Relaxed crystal structures

Hf3ZnC2 (P63/mmc), relaxed in r2SCAN:
{"group": "P6_3/mmc", "cell": {"a": 3.262, "c": 19.795}, "sites": [["Hf", "2a", 0, 0, 0], ["Hf", "4f", "1/3", "2/3", 0.1301], ["Zn", "2d", "1/3", "2/3", 0.75], ["C", "4f", "1/3", "2/3", 0.5699]]}

MgHf3C2 (P63/mmc), relaxed in r2SCAN:
{"group": "P6_3/mmc", "cell": {"a": 3.291, "c": 20.956}, "sites": [["Hf", "2a", 0, 0, 0], ["Hf", "4f", "1/3", "2/3", 0.1216], ["Mg", "2b", 0, 0, 0.25], ["C", "4f", "1/3", "2/3", 0.5664]]}

Hf3CuC2 (P63/mmc), relaxed in r2SCAN:
{"group": "P6_3/mmc", "cell": {"a": 3.276, "c": 18.614}, "sites": [["Hf", "2a", 0, 0, 0], ["Hf", "4f", "1/3", "2/3", 0.14], ["Cu", "2b", 0, 0, 0.25], ["C", "4f", "1/3", "2/3", 0.574]]}

Hf3AgC2 (P63/mmc), relaxed in r2SCAN:
{"group": "P6_3/mmc", "cell": {"a": 3.271, "c": 19.888}, "sites": [["Hf", "2a", 0, 0, 0], ["Hf", "4f", "1/3", "2/3", 0.1298], ["Ag", "2b", 0, 0, 0.25], ["C", "4f", "1/3", "2/3", 0.5698]]}

Sc2TaGaC2 (P63/mmc), relaxed in r2SCAN:
{"group": "P6_3/mmc", "cell": {"a": 3.211, "c": 19.582}, "sites": [["Ta", "2a", 0, 0, 0], ["Sc", "4f", "1/3", "2/3", 0.1299], ["Ga", "2b", 0, 0, 0.25], ["C", "4f", "1/3", "2/3", 0.565]]}

Sc2TaAlC2 (P63/mmc), relaxed in r2SCAN:
{"group": "P6_3/mmc", "cell": {"a": 3.204, "c": 20.038}, "sites": [["Ta", "2a", 0, 0, 0], ["Sc", "4f", "1/3", "2/3", 0.1269], ["Al", "2b", 0, 0, 0.25], ["C", "4f", "1/3", "2/3", 0.5636]]}

Sc2NbAlC2 (P63/mmc), relaxed in r2SCAN:
{"group": "P6_3/mmc", "cell": {"a": 3.212, "c": 20.079}, "sites": [["Nb", "2a", 0, 0, 0], ["Sc", "4f", "1/3", "2/3", 0.1268], ["Al", "2b", 0, 0, 0.25], ["C", "4f", "1/3", "2/3", 0.5642]]}

Sc2NbAlC2 (P63/mmc), relaxed in revTPSS:
{"group": "P6_3/mmc", "cell": {"a": 3.202, "c": 20.011}, "sites": [["Nb", "2a", 0, 0, 0], ["Sc", "4f", "1/3", "2/3", 0.1271], ["Al", "2b", 0, 0, 0.25], ["C", "4f", "1/3", "2/3", 0.5645]]}

Sc2TaAgC2 (P63/mmc), relaxed in r2SCAN:
{"group": "P6_3/mmc", "cell": {"a": 3.203, "c": 19.853}, "sites": [["Ta", "2a", 0, 0, 0], ["Sc", "4f", "1/3", "2/3", 0.1279], ["Ag", "2b", 0, 0, 0.25], ["C", "4f", "1/3", "2/3", 0.5645]]}

Sc2MoGaC2 (P63/mmc), relaxed in r2SCAN:
{"group": "P6_3/mmc", "cell": {"a": 3.175, "c": 19.345}, "sites": [["Mo", "2a", 0, 0, 0], ["Sc", "4f", "1/3", "2/3", 0.1277], ["Ga", "2b", 0, 0, 0.25], ["C", "4f", "1/3", "2/3", 0.5637]]}

Sc2NbGaC2 (P63/mmc), relaxed in r2SCAN:
{"group": "P6_3/mmc", "cell": {"a": 3.219, "c": 19.625}, "sites": [["Nb", "2a", 0, 0, 0], ["Sc", "4f", "1/3", "2/3", 0.1298], ["Ga", "2b", 0, 0, 0.25], ["C", "4f", "1/3", "2/3", 0.5656]]}
